Relaxed structures: TiTaO4

In TiTaO4, one Ti atom in 6 (site 2 of 3) was replaced by Zr, Sn or Pt. All runs used one cell of 36 atoms, in which the atoms and the lattice relaxed.

TiTaO4 (Cmm2), spin-polarized, relaxed in r2SCAN:
{"group": "Cmm2", "cell": {"a": 6.666, "b": 6.706, "c": 9.084}, "sites": [["O", "4d", 0.1986, 0, 0.1801], ["O", "4d", 0.1996, 0, 0.5058], ["O", "4d", 0.2042, 0, 0.85], ["O", "4e", 0, 0.2962, 0.6804], ["O", "4e", 0, 0.2981, 0.3362], ["O", "4e", 0, 0.306, 0.0114], ["Ta", "2a", 0, 0, 0.3512], ["Ta", "2b", 0, 0.5, 0.1754], ["Ta", "2b", 0, 0.5, 0.8317], ["Ti", "2a", 0, 0, 0.0019], ["Ti", "2a", 0, 0, 0.6854], ["Ti", "2b", 0, 0.5, 0.513]]}

TiTaO4 (Cmm2), spin-polarized, relaxed in PBEsol:
{"group": "Cmm2", "cell": {"a": 6.663, "b": 6.7, "c": 8.978}, "sites": [["O", "4d", 0.1985, 0.5, 0.1791], ["O", "4d", 0.2003, 0.5, 0.5079], ["O", "4d", 0.2026, 0.5, 0.848], ["O", "4e", 0, 0.198, 0.0111], ["O", "4e", 0, 0.2009, 0.3394], ["O", "4e", 0, 0.204, 0.6763], ["Ta", "2a", 0, 0, 0.1761], ["Ta", "2a", 0, 0, 0.8327], ["Ta", "2b", 0, 0.5, 0.3517], ["Ti", "2a", 0, 0, 0.5156], ["Ti", "2b", 0, 0.5, 0.0025], ["Ti", "2b", 0, 0.5, 0.6842]]}

Zr substituting for Ti (site 2 of 3) in TiTaO4 (Cmm2), 1 in 6, spin-polarized, relaxed in r2SCAN:
36
Lattice="6.6964 0 0 0 -6.7453 0 -3.3482 -3.3726 -9.1689" pbc="T T T"
Ti 0 -6.745 -9.147
O -1.377 -6.745 -7.778
O 1.377 -6.745 -7.778
O -1.972 -3.373 -7.806
O 1.972 -3.373 -7.806
Ta 3.348 -6.745 -7.684
Ta 0 -3.373 -7.634
Ti 0 -6.745 -6.29
Zr 3.348 -3.373 -6.259
O 0 -8.761 -6.249
O 3.348 -8.054 -6.249
O 3.348 -5.437 -6.249
O 0 -4.73 -6.249
O -1.332 -6.745 -4.654
O 1.332 -6.745 -4.654
Ti 0 -3.373 -4.688
Ti 3.348 -6.745 -4.648
O 2.025 -3.373 -4.571
O 4.671 -3.373 -4.571
Ta 0 -6.745 -3.238
O 3.348 -5.373 -3.065
O 0 -4.737 -3.074
Ta 3.348 -3.373 -3.107
O 0 -2.008 -3.074
O 3.348 -1.372 -3.065
O 1.353 -6.745 -1.721
O 5.344 -6.745 -1.721
Ta 3.348 -6.745 -1.596
Ta 0 -3.373 -1.644
O 2.009 -3.373 -1.628
O 4.687 -3.373 -1.628
Ti 0 -6.745 -0.147
O 3.348 -5.443 -0.102
O 0 -4.678 -0.12
O 0 -2.067 -0.12
O 3.348 -1.302 -0.102

Zr substituting for Ti (site 2 of 3) in TiTaO4 (Cmm2), 1 in 6, spin-polarized, relaxed in PBEsol:
36
Lattice="6.6887 0 0 0 -6.7368 0 -3.3443 -3.3684 -9.0456" pbc="T T T"
Ti 0 -6.737 -9.027
O -1.982 -3.368 -7.738
O 1.982 -3.368 -7.738
O -1.36 -6.737 -7.647
O 1.36 -6.737 -7.647
Ta 3.344 -6.737 -7.604
Ta 0 -3.368 -7.55
Ti 0 -6.737 -6.188
Zr 3.344 -3.368 -6.158
O 0 -8.74 -6.13
O 3.344 -8.041 -6.128
O 3.344 -5.432 -6.128
O 0 -4.733 -6.13
Ti 0 -3.368 -4.66
O -1.345 -6.737 -4.609
O 1.345 -6.737 -4.609
Ti 3.344 -6.737 -4.601
O 2.004 -3.368 -4.511
O 4.685 -3.368 -4.511
Ta 0 -6.737 -3.218
O 3.344 -5.381 -3.068
O 0 -4.734 -3.06
Ta 3.344 -3.368 -3.061
O 0 -2.003 -3.06
O 3.344 -1.356 -3.068
O 1.336 -6.737 -1.652
O 5.352 -6.737 -1.652
Ta 3.344 -6.737 -1.577
Ta 0 -3.368 -1.636
O 2.007 -3.368 -1.583
O 4.682 -3.368 -1.583
Ti 0 -6.737 -0.148
O 3.344 -5.398 -0.108
O 0 -4.692 -0.103
O 0 -2.045 -0.103
O 3.344 -1.339 -0.108

Sn substituting for Ti (site 2 of 3) in TiTaO4 (Cmm2), 1 in 6, spin-polarized, relaxed in r2SCAN:
36
Lattice="6.6561 0 0 0 -6.7501 0 -3.3281 -3.3751 -9.2731" pbc="T T T"
Ti 0 -6.75 -9.258
O -1.956 -3.375 -8.083
O 1.956 -3.375 -8.083
O -1.343 -6.75 -7.877
O 1.343 -6.75 -7.877
Ta 3.328 -6.75 -7.792
Ta 0 -3.375 -7.772
O 0 -8.794 -6.355
O 0 -4.706 -6.355
O 3.328 -7.979 -6.287
Ti 0 -6.75 -6.332
O 3.328 -5.522 -6.287
Sn 3.328 -3.375 -6.312
Ti 3.328 -6.75 -4.787
O -1.32 -6.75 -4.685
O 1.32 -6.75 -4.685
Ti 0 -3.375 -4.72
O 1.955 -3.375 -4.476
O 4.701 -3.375 -4.476
Ta 0 -6.75 -3.294
O 3.328 -5.409 -3.114
O 0 -4.747 -3.071
Ta 3.328 -3.375 -3.125
O 0 -2.003 -3.071
O 3.328 -1.341 -3.114
O 1.324 -6.75 -1.708
O 5.333 -6.75 -1.708
Ta 0 -3.375 -1.653
Ta 3.328 -6.75 -1.624
O 2.005 -3.375 -1.578
O 4.651 -3.375 -1.578
Ti 0 -6.75 -0.157
O 3.328 -5.433 -0.149
O 0 -4.681 -0.117
O 0 -2.069 -0.117
O 3.328 -1.317 -0.149

Sn substituting for Ti (site 2 of 3) in TiTaO4 (Cmm2), 1 in 6, spin-polarized, relaxed in PBEsol:
36
Lattice="6.6545 0 0 0 -6.7558 0 -3.3272 -3.3779 -9.1735" pbc="T T T"
Ti 0 -6.756 -9.152
O -1.952 -3.378 -8.016
O 1.952 -3.378 -8.016
O -1.336 -6.756 -7.74
O 1.336 -6.756 -7.74
Ta 3.327 -6.756 -7.743
Ta 0 -3.378 -7.683
Ti 0 -6.756 -6.274
O 0 -8.799 -6.246
O 3.327 -7.982 -6.204
O 3.327 -5.529 -6.204
O 0 -4.713 -6.246
Sn 3.327 -3.378 -6.236
Ti 3.327 -6.756 -4.763
O -1.34 -6.756 -4.665
O 1.34 -6.756 -4.665
Ti 0 -3.378 -4.694
O 1.937 -3.378 -4.41
O 4.718 -3.378 -4.41
Ta 0 -6.756 -3.274
O 3.327 -5.415 -3.095
O 0 -4.76 -3.062
Ta 3.327 -3.378 -3.078
O 0 -1.996 -3.062
O 3.327 -1.34 -3.095
O 1.32 -6.756 -1.699
O 5.335 -6.756 -1.699
Ta 0 -3.378 -1.668
Ta 3.327 -6.756 -1.611
O 2.001 -3.378 -1.538
O 4.654 -3.378 -1.538
Ti 0 -6.756 -0.166
O 3.327 -5.422 -0.143
O 0 -4.695 -0.109
O 0 -2.061 -0.109
O 3.327 -1.334 -0.143

Pt substituting for Ti (site 2 of 3) in TiTaO4 (Cmm2), 1 in 6, spin-polarized, relaxed in r2SCAN:
36
Lattice="6.6879 0 0.1255 0 -6.6716 0 -3.5121 -3.3358 -9.2558" pbc="T T T"
O 1.553 -3.336 -8.174
O -2.245 -3.336 -7.925
O -1.511 -6.672 -7.811
O 1.191 -6.672 -7.826
Ta -0.268 -3.336 -7.681
Ta 3.182 -6.672 -7.602
O -0.133 -8.665 -6.286
Ti -0.128 -6.672 -6.29
O -0.133 -4.678 -6.286
O 3.214 -7.999 -6.195
O 3.214 -5.344 -6.195
Pt 3.225 -3.336 -6.163
O 1.244 -6.672 -4.672
Ti 3.248 -6.672 -4.689
Ti 0.071 -3.336 -4.718
O -1.42 -6.672 -4.64
O 2.014 -3.336 -4.521
O 4.956 -3.336 -4.143
Ta -0.073 -6.672 -3.239
Ta 3.404 -3.336 -3.138
O 3.267 -5.336 -3.043
O 0.091 -4.704 -3.036
O 0.091 -1.968 -3.036
O 3.267 -1.336 -3.043
O 1.241 -6.672 -1.637
Ta 3.233 -6.672 -1.558
O 5.27 -6.672 -1.606
Ta 0.038 -3.336 -1.614
O 2.034 -3.336 -1.571
O 4.667 -3.336 -1.495
O 3.184 -5.348 -0.099
O 0.009 -4.627 -0.102
O 0.009 -2.045 -0.102
O 3.184 -1.324 -0.099
Ti 3.33 -3.336 0.047
Ti 6.591 -6.672 0.075

Pt substituting for Ti (site 2 of 3) in TiTaO4 (Cmm2), 1 in 6, spin-polarized, relaxed in PBEsol (doubtful):
36
Lattice="6.7013 0 0.1114 0 -6.6796 0 -3.5025 -3.3398 -9.1066" pbc="T T T"
O 1.607 -3.34 -8.026
O -2.231 -3.34 -7.765
O 1.213 -6.68 -7.676
O -1.494 -6.68 -7.649
Ta -0.252 -3.34 -7.579
Ta 3.211 -6.68 -7.493
O -0.105 -8.68 -6.154
Ti -0.116 -6.68 -6.202
O -0.105 -4.679 -6.154
O 3.226 -8.005 -6.052
O 3.226 -5.355 -6.052
Pt 3.213 -3.34 -6.021
Ti 3.261 -6.68 -4.661
Ti 0.034 -3.34 -4.67
O -1.415 -6.68 -4.6
O 1.255 -6.68 -4.632
O 1.951 -3.34 -4.437
O 4.986 -3.34 -4.104
Ta -0.061 -6.68 -3.197
Ta 3.385 -3.34 -3.129
O 3.29 -5.348 -3.042
O 0.091 -4.708 -3.016
O 0.091 -1.972 -3.016
O 3.29 -1.332 -3.042
O 1.255 -6.68 -1.612
Ta 3.256 -6.68 -1.556
O 5.293 -6.68 -1.579
Ta 0.023 -3.34 -1.6
O 2.043 -3.34 -1.561
O 4.68 -3.34 -1.486
O 3.204 -5.341 -0.103
O 0.011 -4.663 -0.107
O 0.011 -2.017 -0.107
O 3.204 -1.338 -0.103
Ti 3.342 -3.34 0.03
Ti 6.618 -6.68 0.083
